Relaxed point defects in Ta5Si3 (I4/mcm)

Each is one defect in a periodic cell, named by the atoms that it adds and removes. Nearby atoms may have rearranged, and its site needn't be the most stable one. Unless it was free, the lattice is the bulk crystal's, which may come from another functional.

Yb in place of one Ta atom (Si18Ta29Yb), relaxed in r2SCAN:
48
Lattice="0 9.9574 0 -9.9574 0 0 4.9787 -4.9787 7.6413" pbc="T T T"
Ta -2.187 0.738 0
Si -6.501 1.608 0
Yb -9.105 2.226 0
Ta -4.182 2.808 0
Si -1.632 3.334 0
Ta -7.094 4.294 0
Ta -2.774 5.715 0
Si -8.317 6.633 0
Ta -5.734 7.157 0
Ta -0.746 7.779 0
Si -3.319 8.289 0
Ta -7.757 9.191 0
Ta -4.946 -0.033 1.277
Si -0.01 -0.001 1.298
Si -4.957 4.988 1.274
Ta -0.006 5.016 1.279
Ta -5.763 2.795 2.48
Ta -7.175 5.73 2.545
Si -1.661 6.63 2.539
Ta -4.236 7.167 2.543
Si -6.633 8.31 2.517
Ta -2.206 -0.759 2.567
Ta -7.781 0.733 2.559
Si -3.349 1.65 2.551
Ta -0.778 2.171 2.627
Si 1.604 3.339 2.642
Ta -2.783 4.233 2.563
Ta 0.73 7.768 2.56
Ta -5.006 0.013 3.809
Si -0.008 -0.021 3.844
Si -4.987 4.957 3.797
Ta -0.027 4.992 3.832
Ta -5.757 -2.808 5.014
Si -3.375 -1.64 4.999
Ta 2.196 -0.745 5.078
Ta -2.196 0.752 5.096
Si 3.317 1.651 5.102
Ta 0.743 2.188 5.099
Ta -4.248 2.789 5.081
Si -1.655 3.332 5.124
Ta 2.772 4.22 5.074
Ta -2.802 5.712 5.083
Si 1.63 6.629 5.09
Ta -0.784 -2.184 5.162
Si -4.989 4.977 6.343
Ta -4.985 0.038 6.362
Si 0.022 0.009 6.367
Ta 0.033 4.946 6.365

Yb in place of one Si atom (Si17Ta30Yb), relaxed in r2SCAN:
48
Lattice="0 9.9574 0 -9.9574 0 0 4.9787 -4.9787 7.6413" pbc="T T T"
Ta -2.164 0.758 0
Si -6.587 1.675 0
Ta -9.208 2.17 0
Ta -4.221 2.815 0
Si -1.656 3.323 0
Ta -7.2 4.156 0
Ta -2.809 5.728 0
Yb -8.181 6.756 0
Ta -5.58 7.231 0
Ta -0.822 7.736 0
Si -3.303 8.349 0
Ta -7.706 9.356 0
Ta -4.961 0.018 1.271
Si 0.012 -0.029 1.279
Ta -0.035 4.944 1.275
Si -5.008 4.991 1.279
Si -6.65 8.286 2.428
Ta -2.18 -0.755 2.54
Si -3.339 1.64 2.547
Ta -0.754 2.175 2.548
Ta -5.733 2.799 2.54
Si 1.64 3.32 2.544
Ta -2.804 4.225 2.548
Si -1.659 6.618 2.544
Ta -7.772 0.757 2.572
Ta -7.173 5.686 2.633
Ta -4.222 7.164 2.572
Ta 0.708 7.763 2.633
Ta -4.992 -0.013 3.821
Si 0.003 0.003 3.821
Si -4.976 4.981 3.821
Ta -0.013 4.965 3.821
Ta -2.195 0.708 5.008
Ta -4.271 2.784 5.008
Ta -5.733 -2.804 5.093
Ta -0.755 -2.18 5.102
Si -3.339 -1.659 5.097
Ta 2.175 -0.754 5.093
Si 3.32 1.64 5.097
Ta 0.757 2.185 5.069
Ta 2.799 4.224 5.102
Ta -2.794 5.736 5.069
Si 1.64 6.618 5.094
Si -1.671 3.308 5.213
Ta -5.013 -0.035 6.366
Si -0.029 0.012 6.362
Si -4.967 4.95 6.362
Ta 0.018 4.996 6.37
